Relaxed point defects in YSc3S8Ag4 (P3m1)

Each is one defect in a periodic cell, named by the atoms that it adds and removes. Nearby atoms may have rearranged, and its site needn't be the most stable one. Unless it was free, the lattice is the bulk crystal's, which may come from another functional.

Ag in place of one Sc atom (Ag13S24Sc8Y3, charge -1, atomic moments summing to 0.8 μB), loosely relaxed in r2SCAN:
48
Lattice="7.6958 0 -6.7108 -3.8479 6.6647 -6.7108 3.8479 6.6647 6.7108" pbc="T T T"
Ag 1.918 5.754 -9.753
Ag 5.745 5.607 -9.702
Ag 4.294 9.139 -9.75
S 3.843 4.403 -8.299
S 5.862 7.727 -8.268
S 1.883 7.841 -8.297
Sc 5.77 3.319 -6.813
Sc 0.028 6.67 -6.809
Y 3.86 6.726 -6.768
Ag 5.773 9.596 -5.761
S 3.858 2.19 -5.541
S -0.028 8.883 -5.519
S 7.669 2.272 -5.432
S -1.797 5.496 -5.424
S 1.848 5.504 -5.438
S 5.849 5.505 -5.436
S 8.011 8.792 -5.4
S 5.674 12.142 -5.436
S 3.508 8.943 -5.302
Ag 3.96 2.289 -3.129
Ag -0.403 9.117 -3.142
Ag 0.032 2.152 -2.998
Ag 1.853 5.644 -3.011
Ag 5.729 5.559 -3.005
Ag 7.745 8.917 -3.011
Ag 9.647 5.194 -2.932
Ag 3.736 8.875 -2.891
S 2.009 1.155 -1.584
S 3.746 4.401 -1.614
S 7.547 4.488 -1.591
S 1.82 7.802 -1.57
S 5.803 7.835 -1.61
S 9.592 7.764 -1.596
S 0.19 11.061 -1.646
S 3.928 11.138 -1.559
S -0.022 4.408 -1.545
Sc 5.718 3.39 -0.159
Sc 1.887 3.327 -0.082
Sc 7.713 6.598 -0.118
Y 3.832 6.68 -0.082
Sc 2.002 10.036 -0.141
Sc 5.791 10.016 -0.092
Y 0.006 13.245 -0.084
Sc 0.016 6.655 -0.042
S 5.855 5.516 1.242
S 1.852 5.479 1.32
S 3.897 9.001 1.276
Ag 5.654 5.7 3.643

Y in place of one S atom (Ag12S23Sc9Y4, charge +1, atomic moments summing to 1.3 μB), loosely relaxed in r2SCAN:
48
Lattice="7.6958 0 -6.7108 -3.8479 6.6647 -6.7108 3.8479 6.6647 6.7108" pbc="T T T"
Ag 3.73 7.766 -9.895
Ag 1.816 5.521 -9.596
Ag 5.747 5.53 -9.616
S 3.794 4.45 -8.167
S 5.713 7.839 -8.214
S 1.766 7.857 -8.23
Sc 5.65 3.28 -6.841
Sc 1.815 3.398 -6.652
Sc -0.027 6.625 -6.654
Y 3.659 6.747 -6.701
Sc 5.662 10.057 -6.672
S 7.646 8.949 -5.451
S 3.765 2.249 -5.39
S -0.093 8.92 -5.426
S 7.625 2.355 -5.322
S -1.926 5.545 -5.335
S 1.784 5.534 -5.252
S 3.77 9.051 -5.315
S 5.613 12.22 -5.328
Ag 5.927 7.113 -4.651
Ag 4.253 4.932 -4.23
Y 7.305 4.629 -4.014
Ag 3.673 7.57 -3.206
Ag 3.653 2.392 -2.971
Ag -0.013 8.783 -3.014
Ag 7.537 8.895 -3.002
Ag -0.07 2.306 -2.868
Ag 1.901 12.128 -2.885
S 1.909 1.124 -1.519
S 3.8 4.456 -1.495
S 9.469 7.777 -1.545
S 1.878 7.916 -1.534
S -0.099 11.045 -1.503
S -0.097 4.467 -1.407
S 7.613 4.479 -1.399
S 5.747 7.898 -1.444
S 3.8 11.138 -1.434
Sc 0.026 6.771 -0.29
Sc 1.947 3.321 -0.154
Sc 5.676 3.385 0.028
Y 3.805 6.728 0.004
Sc 7.583 6.704 0.02
Y 11.459 6.661 -0.013
Sc 1.918 10.06 -0.027
S 1.726 5.533 1.365
S 5.761 5.539 1.389
S 3.758 9.005 1.408
Ag 2.834 6.057 3.517

Y in place of one S atom (Ag12S23Sc9Y4, charge +3), loosely relaxed in r2SCAN:
48
Lattice="7.6958 0 -6.7108 -3.8479 6.6647 -6.7108 3.8479 6.6647 6.7108" pbc="T T T"
Ag 3.718 7.887 -9.913
Ag 1.837 5.627 -9.578
Ag 5.731 5.654 -9.631
S 3.823 4.471 -8.258
S 1.81 7.935 -8.203
S 5.757 7.914 -8.237
Sc 5.667 3.249 -7.039
Y 3.736 6.806 -6.765
Y 7.658 0.018 -6.668
Sc -0.039 6.7 -6.716
Sc 5.725 10.06 -6.576
Sc 1.903 10.053 -6.54
S 7.716 8.888 -5.472
S 3.843 2.324 -5.44
S 1.817 5.539 -5.358
S -0.098 8.951 -5.409
S 7.582 2.497 -5.32
S -1.862 5.581 -5.34
S 5.648 12.26 -5.297
S 3.843 9.002 -5.226
Ag 4.49 4.699 -4.598
Ag 5.33 7.17 -3.992
Y 7.401 4.736 -3.882
Ag 7.539 8.889 -3.063
Ag 3.659 2.359 -2.994
Ag 2.343 5.867 -2.997
Ag 0.013 8.923 -2.996
Ag -0.03 2.353 -2.911
Ag 1.938 12.145 -2.865
S 9.511 7.775 -1.587
S 1.947 7.964 -1.624
S 1.897 1.197 -1.503
S 3.84 4.441 -1.469
S 5.828 7.83 -1.504
S -0.071 11.115 -1.461
S 3.829 11.177 -1.454
S -0.087 4.554 -1.397
S 7.671 4.462 -1.323
Sc 0.103 6.94 -0.367
Sc 1.964 3.367 -0.119
Y 3.859 6.763 -0.059
Sc 5.689 10.051 -0.069
Sc 7.631 6.693 0.048
Sc 1.963 10.121 -0.031
S 1.697 5.642 1.346
S 5.782 5.611 1.415
S 3.827 9.036 1.356
Ag 2.964 6.075 3.444

Y in place of one S atom (Ag12S23Sc9Y4, charge +5), relaxed in r2SCAN:
48
Lattice="7.6958 0 -6.7108 -3.8479 6.6647 -6.7108 3.8479 6.6647 6.7108" pbc="T T T"
Ag 3.804 7.779 -9.925
Ag 5.789 5.609 -9.658
Ag 1.827 5.659 -9.634
S 3.827 4.466 -8.289
S 1.887 7.939 -8.206
S 5.79 7.915 -8.212
Sc 5.699 3.336 -6.959
Sc 1.895 3.389 -6.748
Sc -0.036 6.603 -6.745
Y 3.792 6.719 -6.716
Y 7.679 13.246 -6.718
Sc 1.698 9.861 -6.42
Sc 6.004 9.869 -6.43
S 7.665 2.348 -5.371
S 3.893 2.451 -5.382
S -1.854 5.474 -5.377
S 1.825 5.525 -5.38
S 5.906 5.51 -5.369
S 7.877 8.726 -5.386
S -0.224 8.804 -5.383
S 3.857 9.035 -5.372
S 5.641 12.143 -5.368
Y 7.702 4.435 -3.892
Ag 4.85 6.114 -3.205
Ag 3.691 2.217 -2.993
Ag 1.96 5.526 -2.951
Ag 0.099 8.757 -2.994
Ag 7.726 9.021 -3
Ag -0.064 2.214 -2.949
Ag 4 8.906 -2.93
Ag 1.85 12.071 -2.925
S 1.911 1.079 -1.578
S 1.958 7.778 -1.574
S -0.002 4.439 -1.542
S 3.957 4.353 -1.497
S 5.935 7.717 -1.498
S 9.484 7.726 -1.494
S -0.141 10.993 -1.505
S 3.84 11.104 -1.521
Sc 1.957 3.263 -0.25
Sc 0.039 6.726 -0.251
Y 3.926 6.682 -0.003
Sc 1.995 9.992 -0.03
Sc 7.697 6.924 0.292
S 1.832 5.458 1.338
S 5.901 5.469 1.343
S 3.883 8.983 1.334
Ag 2.864 6.089 3.504

Y in place of one S atom (Ag12S23Sc9Y4, charge +4, atomic moments summing to 0.4 μB), loosely relaxed in r2SCAN:
48
Lattice="7.6958 0 -6.7108 -3.8479 6.6647 -6.7108 3.8479 6.6647 6.7108" pbc="T T T"
Ag 3.796 7.746 -9.914
Ag 1.834 5.609 -9.643
Ag 5.789 5.576 -9.649
S 3.836 4.435 -8.256
S 1.878 7.872 -8.221
S 5.787 7.863 -8.232
Sc 5.702 3.31 -6.896
Sc -0.008 6.627 -6.729
Y 3.806 6.696 -6.696
Y 7.689 13.269 -6.703
Sc 1.812 9.924 -6.572
Sc 5.883 9.934 -6.583
S 3.882 2.316 -5.42
S -1.845 5.492 -5.368
S 1.834 5.504 -5.367
S 7.767 8.807 -5.426
S -0.106 8.858 -5.419
S 3.852 9.018 -5.378
S 5.654 12.147 -5.377
S 7.685 2.349 -5.326
S 5.903 5.488 -5.324
Y 7.713 4.438 -3.752
Ag 4.827 6.136 -3.193
Ag 3.697 2.238 -3.014
Ag 0.061 8.761 -3.012
Ag 7.751 8.998 -3.017
Ag -0.024 2.242 -2.94
Ag 1.926 5.538 -2.936
Ag 3.955 8.929 -2.937
Ag 1.901 12.099 -2.935
S 1.931 1.101 -1.55
S -0.003 4.439 -1.486
S 3.913 4.375 -1.519
S 9.526 7.748 -1.517
S 1.924 7.786 -1.549
S 5.883 7.759 -1.518
S -0.083 11.021 -1.524
S 3.841 11.106 -1.489
Sc 1.975 3.277 -0.192
Sc 0.014 6.738 -0.191
Y 3.903 6.683 0.005
Sc 1.959 10.004 -0.019
Sc 5.749 10.017 -0.021
Sc 7.692 6.789 0.141
S 5.883 5.478 1.333
S 3.858 8.98 1.342
S 1.82 5.477 1.377
Ag 2.918 6.11 3.503

Y in place of one S atom (Ag12S23Sc9Y4, charge +2, atomic moments summing to 0.6 μB), relaxed in r2SCAN:
48
Lattice="7.6958 0 -6.7108 -3.8479 6.6647 -6.7108 3.8479 6.6647 6.7108" pbc="T T T"
Ag 3.732 7.857 -9.908
Ag 1.822 5.623 -9.582
Ag 5.749 5.613 -9.627
S 3.806 4.467 -8.262
S 1.798 7.924 -8.208
S 5.745 7.896 -8.231
Sc 5.695 3.269 -7.03
Y 7.641 0.029 -6.69
Sc -0.047 6.688 -6.721
Y 3.728 6.797 -6.746
Sc 1.891 10.058 -6.554
Sc 5.695 10.063 -6.592
S 7.684 8.888 -5.468
S 3.806 2.29 -5.427
S 1.79 5.548 -5.354
S -0.095 8.931 -5.399
S 7.602 2.445 -5.327
S -1.885 5.574 -5.345
S 5.643 12.254 -5.306
S 3.826 9.017 -5.238
Ag 4.554 4.706 -4.729
Ag 5.363 7.194 -3.996
Y 7.338 4.709 -3.927
Ag 2.717 6.094 -3.119
Ag 3.7 2.478 -2.992
Ag 0.024 8.881 -2.987
Ag 7.562 8.895 -3.042
Ag -0.043 2.345 -2.895
Ag 1.915 12.174 -2.852
S 9.499 7.744 -1.592
S 1.92 7.929 -1.575
S 1.91 1.199 -1.517
S 5.796 7.859 -1.459
S -0.08 11.093 -1.468
S 3.811 11.162 -1.456
S -0.056 4.54 -1.425
S 3.82 4.457 -1.407
S 7.635 4.457 -1.342
Sc 0.064 6.894 -0.336
Sc 1.948 3.347 -0.095
Sc 7.632 6.709 0.029
Y 3.854 6.765 0.004
Sc 1.939 10.112 -0.031
Sc 5.687 10.054 -0.046
S 1.681 5.621 1.363
S 5.789 5.6 1.428
S 3.801 9.049 1.376
Ag 2.933 6.073 3.457

Y in place of one Ag atom (Ag11S24Sc9Y4, charge +2), loosely relaxed in r2SCAN:
48
Lattice="7.6958 0 -6.7108 -3.8479 6.6647 -6.7108 3.8479 6.6647 6.7108" pbc="T T T"
Ag 5.735 5.571 -9.691
Ag 1.907 5.654 -9.67
Ag 3.831 8.771 -9.732
S 3.806 4.356 -8.365
S 5.839 7.84 -8.356
S 1.823 7.885 -8.298
Sc 5.756 3.296 -6.923
Y 3.818 6.684 -6.918
Sc 1.908 3.393 -6.763
Sc -0.01 6.661 -6.778
Sc 5.825 9.96 -6.744
Sc 1.931 9.95 -6.614
S 3.853 2.267 -5.504
S 5.836 5.501 -5.542
S 7.713 8.825 -5.51
S -0.044 8.888 -5.473
S 7.634 2.353 -5.441
S -1.824 5.507 -5.418
S 1.882 5.535 -5.443
S 3.899 8.923 -5.414
S 5.705 12.12 -5.39
Ag 3.773 2.296 -3.092
Ag 0.11 8.862 -3.063
Ag 7.703 8.865 -3.098
Ag -0.048 2.134 -2.953
Ag 1.865 5.613 -3.01
Ag 9.757 5.55 -3.003
Ag 3.857 8.939 -2.983
Y 5.803 5.527 -2.941
Ag 1.874 12.253 -2.896
S 1.973 1.166 -1.564
S 0.013 4.423 -1.601
S 3.893 4.444 -1.554
S 5.807 7.719 -1.558
S 9.519 7.744 -1.569
S -0.008 11.025 -1.554
S 7.669 4.449 -1.519
S 1.953 7.79 -1.549
S 3.855 11.108 -1.53
Sc 0.026 6.673 -0.212
Sc 1.859 3.317 -0.053
Sc 1.945 10.017 -0.06
Sc 7.732 6.662 0.092
Y 3.819 6.677 0.159
S 1.736 5.475 1.303
S 3.87 9.049 1.33
S 5.881 5.479 1.385
Y 3.853 6.653 6.673

Sc in place of one S atom (Ag12S23Sc10Y3, charge +1), relaxed in r2SCAN:
48
Lattice="7.6958 0 -6.7108 -3.8479 6.6647 -6.7108 3.8479 6.6647 6.7108" pbc="T T T"
Ag 5.723 5.539 -9.654
Ag 1.999 5.5 -9.645
S 3.884 4.277 -8.311
S 1.902 7.79 -8.325
S 5.918 7.778 -8.269
Sc 0.005 6.607 -6.897
Y 3.903 6.608 -6.924
Sc 5.841 3.317 -6.799
Sc 2.05 9.969 -6.79
Sc 1.996 3.347 -6.73
Sc 7.605 6.573 -6.682
Sc 5.748 9.901 -6.674
S 3.929 2.219 -5.456
S 7.778 2.27 -5.458
S 7.831 8.814 -5.512
S -0.019 8.886 -5.5
S 5.809 5.458 -5.403
S -1.78 5.553 -5.387
S 5.775 12.108 -5.372
S 1.894 5.621 -5.326
S 3.852 8.815 -5.259
Sc 1.775 7.847 -4.234
Ag -1.416 9.426 -3.445
Ag 7.13 2.746 -3.172
Ag 7.571 8.401 -3.15
Ag 3.997 2.463 -3.066
Ag -0.02 2.153 -2.957
Ag 5.887 5.557 -2.966
Ag 1.844 12.196 -2.879
Ag 3.451 8.549 -2.17
Ag 1.987 6.177 -2.063
S 2.026 1.142 -1.639
S 0.062 4.44 -1.575
S 9.586 7.777 -1.555
S 3.931 4.451 -1.518
S 7.809 4.46 -1.481
S 0.045 10.908 -1.547
S 3.915 11.042 -1.515
S 5.87 7.784 -1.406
Sc 1.959 3.332 -0.191
Y 0.037 13.27 -0.089
Sc 7.783 6.629 0.049
Sc 1.992 10.108 0.034
Y 4.046 6.567 0.224
S 1.85 5.467 1.297
S 3.889 8.994 1.321
S 6.033 5.377 1.432
Ag 2.361 5.691 3.672

Sc in place of one S atom (Ag12S23Sc10Y3, charge +3), relaxed in r2SCAN:
48
Lattice="7.6958 0 -6.7108 -3.8479 6.6647 -6.7108 3.8479 6.6647 6.7108" pbc="T T T"
Ag 5.741 5.607 -9.667
Ag 1.816 5.68 -9.666
Ag 3.75 9.495 -8.704
S 3.793 4.414 -8.328
S 5.703 7.853 -8.295
S 1.779 7.8 -8.2
Sc 5.716 3.346 -6.97
Sc -0.039 6.572 -6.732
Y 3.746 6.648 -6.742
Y 7.655 13.263 -6.671
Sc 5.877 9.91 -6.591
Sc 1.68 9.839 -6.523
S 7.761 8.768 -5.476
S 3.874 2.375 -5.446
S 7.641 2.353 -5.367
S -1.878 5.431 -5.39
S 1.797 5.445 -5.399
S 5.875 5.521 -5.424
S -0.242 8.788 -5.4
S 3.808 8.987 -5.418
S 5.608 12.119 -5.395
Sc 7.696 4.48 -4.255
Ag 3.611 2.276 -3.052
Ag 7.745 8.934 -3.063
Ag 0.116 2.184 -3.026
Ag 1.998 5.476 -2.975
Ag -0.001 8.773 -3.003
Ag 4.029 8.861 -2.978
Ag 1.821 12.017 -3.008
Ag 6.363 5.201 -1.921
S 1.903 1.035 -1.571
S -0.018 4.428 -1.61
S 5.893 7.703 -1.59
S 1.899 7.782 -1.645
S 3.808 11.069 -1.551
S 3.836 4.336 -1.524
S 9.533 7.755 -1.521
S -0.109 11.026 -1.521
Sc 1.91 3.233 -0.251
Sc -0.039 6.74 -0.303
Y 3.871 6.681 -0.133
Sc 1.936 9.985 -0.088
Sc 5.733 9.999 -0.09
Sc 7.706 6.856 0.162
S 1.825 5.506 1.26
S 5.839 5.476 1.263
S 3.833 8.943 1.264
Ag 2.791 6.071 3.488

Sc in place of one S atom (Ag12S23Sc10Y3, charge +5), relaxed in r2SCAN:
48
Lattice="7.6958 0 -6.7108 -3.8479 6.6647 -6.7108 3.8479 6.6647 6.7108" pbc="T T T"
Ag 3.794 7.855 -9.891
Ag 5.777 5.635 -9.649
Ag 1.832 5.679 -9.636
S 3.824 4.466 -8.285
S 1.873 7.924 -8.189
S 5.79 7.906 -8.201
Sc 5.687 3.331 -6.975
Sc 1.891 3.39 -6.735
Sc -0.033 6.598 -6.735
Y 3.786 6.714 -6.709
Y 7.685 13.238 -6.709
Sc 1.703 9.865 -6.425
Sc 6.002 9.869 -6.435
S 3.897 2.444 -5.38
S 7.668 2.372 -5.355
S -1.852 5.476 -5.364
S 1.828 5.524 -5.367
S 5.926 5.499 -5.354
S 7.872 8.724 -5.385
S -0.22 8.808 -5.382
S 3.858 9.031 -5.371
S 5.644 12.142 -5.366
Sc 7.701 4.439 -4.149
Ag 4.92 6.088 -3.169
Ag 3.689 2.22 -2.989
Ag 0.089 8.74 -2.991
Ag 7.737 9.017 -2.997
Ag -0.084 2.192 -2.939
Ag 1.992 5.515 -2.941
Ag 4.02 8.895 -2.931
Ag 1.834 12.059 -2.925
S 1.911 1.073 -1.574
S 1.964 7.779 -1.571
S -0.002 4.438 -1.544
S 3.951 4.355 -1.488
S 5.93 7.736 -1.479
S 9.49 7.729 -1.483
S -0.115 10.984 -1.486
S 3.843 11.103 -1.518
Sc 1.968 3.254 -0.268
Sc 0.042 6.738 -0.27
Y 3.929 6.685 0.004
Sc 1.999 9.996 -0.02
Sc 7.699 6.917 0.289
S 5.899 5.469 1.345
S 3.882 8.977 1.345
S 1.808 5.448 1.355
Ag 2.808 6.037 3.541

Sc in place of one S atom (Ag12S23Sc10Y3, charge -1, atomic moments summing to 1.3 μB), loosely relaxed in r2SCAN:
48
Lattice="7.6958 0 -6.7108 -3.8479 6.6647 -6.7108 3.8479 6.6647 6.7108" pbc="T T T"
Ag 2.025 5.273 -9.627
S 1.815 7.54 -8.169
S 5.724 7.639 -8.148
S 3.843 4.267 -8.015
Sc 7.646 6.595 -6.788
Sc 5.719 9.917 -6.809
Sc -0.053 6.583 -6.679
Y 7.687 13.24 -6.702
Sc 5.669 3.076 -6.563
Y 3.749 6.556 -6.622
S 3.747 8.988 -5.48
S -0.02 8.816 -5.438
S 7.636 8.854 -5.414
S 5.659 12.028 -5.363
S 3.64 1.903 -5.308
S -1.91 5.377 -5.338
S 1.731 5.373 -5.254
S 7.758 2.153 -5.234
Ag 5.901 6.941 -4.32
Ag 4.618 4.577 -4.152
Sc 7.437 4.415 -4.086
Ag 5.552 2.163 -3.523
Ag 2.995 6.628 -3.386
Ag -1.226 5.757 -3.051
Ag 4.377 9.161 -3.119
Ag -0.093 8.574 -3.016
Ag 7.6 8.927 -2.955
Ag 1.901 12.198 -2.991
Ag 0.047 2.128 -2.843
S 7.693 4.394 -1.575
S 1.977 1.007 -1.521
S 3.699 4.304 -1.543
S 1.822 7.716 -1.452
S 5.772 7.719 -1.453
S 9.517 7.69 -1.474
S 0.001 10.916 -1.517
S 3.812 10.986 -1.421
S -0.153 4.307 -1.309
Sc 5.662 3.226 -0.284
Sc 1.907 3.201 -0.099
Y 3.792 6.509 -0.007
Sc 7.636 6.514 -0.012
Sc 1.931 9.884 0.016
Sc 5.723 9.826 0.106
S 5.788 5.298 1.278
S 1.763 5.369 1.432
S 3.752 8.811 1.421
Ag 2.812 5.956 3.586

Sc in place of one S atom (Ag12S23Sc10Y3, charge -3), relaxed in r2SCAN:
48
Lattice="7.6958 0 -6.7108 -3.8479 6.6647 -6.7108 3.8479 6.6647 6.7108" pbc="T T T"
Ag 1.915 5.363 -9.582
Ag 3.565 8.339 -9.568
S 1.654 7.669 -8.117
S 5.614 7.792 -8.097
S 3.782 4.487 -7.952
Sc -0.176 6.613 -6.7
Sc 7.562 6.688 -6.714
Sc 5.641 10.106 -6.695
Sc 5.638 3.257 -6.606
Y 3.563 6.76 -6.455
S -0.108 8.905 -5.457
S 7.722 2.203 -5.365
S -2.06 5.467 -5.374
S 7.581 8.979 -5.422
S 3.679 9.231 -5.417
S 3.625 2.179 -5.304
S 5.631 12.249 -5.308
S 1.502 5.464 -5.23
Ag 5.721 5.555 -4.94
Sc 7.773 4.294 -3.909
Ag 4.969 7.833 -3.736
Ag 3.347 5.644 -3.554
Ag 5.108 3.283 -3.497
Ag -0.062 8.47 -3.081
Ag -1.504 5.803 -3.034
Ag 7.373 9.337 -3.01
Ag 1.837 12.159 -2.957
Ag -0.007 2.307 -2.891
S 1.918 1.096 -1.6
S -0.147 10.997 -1.579
S 3.671 4.308 -1.486
S 7.702 4.673 -1.46
S 1.727 7.782 -1.476
S 9.419 7.866 -1.504
S 3.729 11.078 -1.462
S -0.172 4.433 -1.391
S 5.767 7.914 -1.385
Sc 5.68 3.37 -0.217
Sc 1.815 3.251 -0.132
Y 3.733 6.651 -0.128
Y 11.451 6.677 -0.132
Sc 1.824 9.957 -0.08
Sc 7.559 6.74 0.089
Sc 5.612 10.006 0.099
S 5.685 5.493 1.308
S 1.793 5.453 1.372
S 3.655 8.915 1.378
Ag 2.773 6.186 3.533

Sc in place of one S atom (Ag12S23Sc10Y3, charge +4, atomic moments summing to 0.5 μB), loosely relaxed in r2SCAN:
48
Lattice="7.6958 0 -6.7108 -3.8479 6.6647 -6.7108 3.8479 6.6647 6.7108" pbc="T T T"
Ag 3.791 7.9 -9.845
Ag 1.856 5.658 -9.656
Ag 5.754 5.622 -9.642
S 3.825 4.441 -8.268
S 1.846 7.868 -8.195
S 5.801 7.863 -8.205
Sc 5.699 3.328 -6.937
Sc 1.891 3.37 -6.73
Sc -0.021 6.606 -6.726
Y 3.793 6.701 -6.685
Y 7.691 13.256 -6.69
Sc 5.924 9.911 -6.552
Sc 1.771 9.9 -6.541
S 3.891 2.351 -5.413
S -1.838 5.473 -5.354
S 1.815 5.503 -5.353
S -0.141 8.847 -5.414
S 7.794 8.779 -5.421
S 3.855 9.046 -5.384
S 5.631 12.135 -5.385
S 7.676 2.364 -5.327
S 5.92 5.491 -5.329
Sc 7.704 4.437 -4.017
Ag 4.969 6.062 -3.126
Ag 3.688 2.25 -3.007
Ag 0.059 8.742 -3.007
Ag 7.769 8.989 -3.012
Ag -0.048 2.184 -2.93
Ag 1.989 5.538 -2.93
Ag 3.987 8.884 -2.948
Ag 1.857 12.093 -2.943
S 1.929 1.085 -1.558
S 1.94 7.79 -1.559
S -0.002 4.438 -1.527
S 3.907 4.364 -1.491
S 5.896 7.785 -1.49
S 9.521 7.755 -1.489
S -0.062 10.995 -1.495
S 3.844 11.104 -1.507
Sc 1.956 3.264 -0.232
Sc 0.036 6.728 -0.23
Y 3.911 6.691 0.019
Sc 1.982 10.003 -0.021
Sc 7.693 6.834 0.169
S 5.907 5.464 1.327
S 1.809 5.46 1.378
S 3.867 8.998 1.358
Ag 2.806 6.027 3.564

Sc in place of one S atom (Ag12S23Sc10Y3, charge -2, atomic moments summing to 0.6 μB), relaxed in r2SCAN:
48
Lattice="7.6958 0 -6.7108 -3.8479 6.6647 -6.7108 3.8479 6.6647 6.7108" pbc="T T T"
Ag 3.564 8.056 -9.728
Ag 1.927 5.374 -9.578
S 1.657 7.762 -8.161
S 5.611 7.812 -8.139
S 3.779 4.494 -7.972
Sc -0.179 6.612 -6.737
Sc 7.536 6.682 -6.741
Sc 5.625 10.087 -6.675
Sc 5.633 3.281 -6.582
Y 3.578 6.789 -6.5
S 7.753 2.204 -5.357
S -2.05 5.477 -5.374
S -0.118 8.898 -5.446
S 7.578 8.944 -5.415
S 3.663 9.236 -5.377
S 3.622 2.178 -5.292
S 1.517 5.495 -5.272
S 5.624 12.245 -5.311
Ag 5.71 5.536 -4.895
Sc 7.797 4.265 -3.886
Ag 4.93 7.835 -3.73
Ag 3.31 5.643 -3.556
Ag 5.108 3.241 -3.467
Ag -1.405 5.833 -3.052
Ag -0.067 8.578 -3.048
Ag 7.389 9.275 -3
Ag -0.018 2.289 -2.9
Ag 1.858 12.185 -2.939
S 1.899 1.114 -1.59
S -0.154 11.008 -1.572
S 3.679 4.354 -1.471
S 1.721 7.775 -1.474
S 9.429 7.862 -1.49
S 3.734 11.074 -1.477
S -0.158 4.425 -1.382
S 7.65 4.608 -1.438
S 5.767 7.904 -1.398
Sc 1.851 3.271 -0.146
Sc 5.642 3.395 -0.124
Y 3.734 6.683 -0.113
Y 11.444 6.651 -0.118
Sc 1.823 9.963 -0.073
Sc 7.564 6.743 0.075
Sc 5.626 10.014 0.076
S 5.677 5.531 1.328
S 1.773 5.474 1.388
S 3.652 8.935 1.372
Ag 2.795 6.19 3.531

Sc in place of one S atom (Ag12S23Sc10Y3, charge -4, atomic moments summing to 0.6 μB), loosely relaxed in r2SCAN:
48
Lattice="7.6958 0 -6.7108 -3.8479 6.6647 -6.7108 3.8479 6.6647 6.7108" pbc="T T T"
Ag 1.888 5.309 -9.607
Ag 3.52 8.347 -9.549
S 1.643 7.624 -8.116
S 5.616 7.832 -8.135
S 3.762 4.494 -7.98
Sc -0.173 6.607 -6.661
Sc 7.52 6.675 -6.725
Sc 5.636 10.108 -6.682
Sc 5.656 3.305 -6.592
Y 3.612 6.753 -6.45
S -2.093 5.472 -5.36
S -0.1 8.91 -5.442
S 7.586 8.96 -5.419
S 3.656 9.23 -5.393
S 3.617 2.197 -5.302
S 7.749 2.18 -5.342
S 5.635 12.266 -5.326
S 1.527 5.451 -5.221
Ag 5.765 5.526 -4.957
Sc 7.811 4.285 -3.887
Ag 5.01 7.809 -3.774
Ag 3.392 5.625 -3.556
Ag 5.118 3.287 -3.486
Ag -0.046 8.462 -3.075
Ag -1.492 5.825 -3.024
Ag 7.278 9.399 -3.038
Ag 1.791 12.193 -2.966
Ag -0.001 2.26 -2.895
S 1.938 1.108 -1.585
S -0.145 11.002 -1.559
S 3.669 4.311 -1.47
S 1.734 7.778 -1.466
S 9.405 7.882 -1.502
S 3.703 11.09 -1.457
S -0.145 4.424 -1.417
S 7.7 4.67 -1.443
S 5.755 7.898 -1.392
Sc 5.694 3.349 -0.238
Sc 1.815 3.256 -0.12
Y 3.726 6.645 -0.119
Y 11.44 6.703 -0.142
Sc 1.823 9.956 -0.064
Sc 7.561 6.751 0.079
Sc 5.619 10.005 0.058
S 5.688 5.493 1.298
S 1.786 5.461 1.375
S 3.659 8.908 1.372
Ag 2.768 6.2 3.531

Sc in place of one Ag atom (Ag11S24Sc10Y3, charge +2), loosely relaxed in r2SCAN:
48
Lattice="7.6958 0 -6.7108 -3.8479 6.6647 -6.7108 3.8479 6.6647 6.7108" pbc="T T T"
Ag 5.713 5.503 -9.698
Ag 1.921 5.574 -9.67
Ag 3.763 8.866 -9.703
S 5.879 7.837 -8.365
S 3.841 4.387 -8.294
S 1.856 7.813 -8.274
Sc 5.767 3.331 -6.783
Sc 0.004 6.622 -6.816
Y 3.82 6.647 -6.767
Sc 7.694 6.603 -6.66
Sc 5.727 10.035 -6.668
S 3.849 2.217 -5.51
S 7.698 8.884 -5.491
S 7.706 2.325 -5.424
S -1.842 5.523 -5.421
S 1.824 5.501 -5.422
S 5.831 5.501 -5.406
S -0.002 8.881 -5.396
S 3.831 8.97 -5.412
S 5.7 12.19 -5.407
Ag 3.847 2.233 -3.102
Ag 7.69 8.892 -3.077
Ag 0.014 2.247 -2.963
Ag 1.966 5.476 -2.989
Ag 5.766 5.547 -2.961
Ag 9.581 5.636 -2.982
Ag 3.928 8.868 -2.981
Ag 1.978 12.293 -2.994
Sc -0.001 8.883 -2.916
S 1.812 7.835 -1.659
S 0.001 10.979 -1.664
S 1.986 1.15 -1.57
S 3.849 4.368 -1.565
S 5.822 7.799 -1.584
S 9.574 7.811 -1.589
S 7.72 4.422 -1.527
S -0.003 4.479 -1.522
S 3.819 11.094 -1.526
Sc 1.886 3.351 -0.107
Sc 5.81 3.354 -0.101
Y 3.879 6.651 -0.057
Sc 7.706 6.667 -0.081
Sc 5.775 9.991 -0.076
Sc 1.979 10.019 0.036
S 1.867 5.49 1.297
S 5.867 5.492 1.284
S 3.859 8.965 1.303
Y 3.844 6.695 6.647
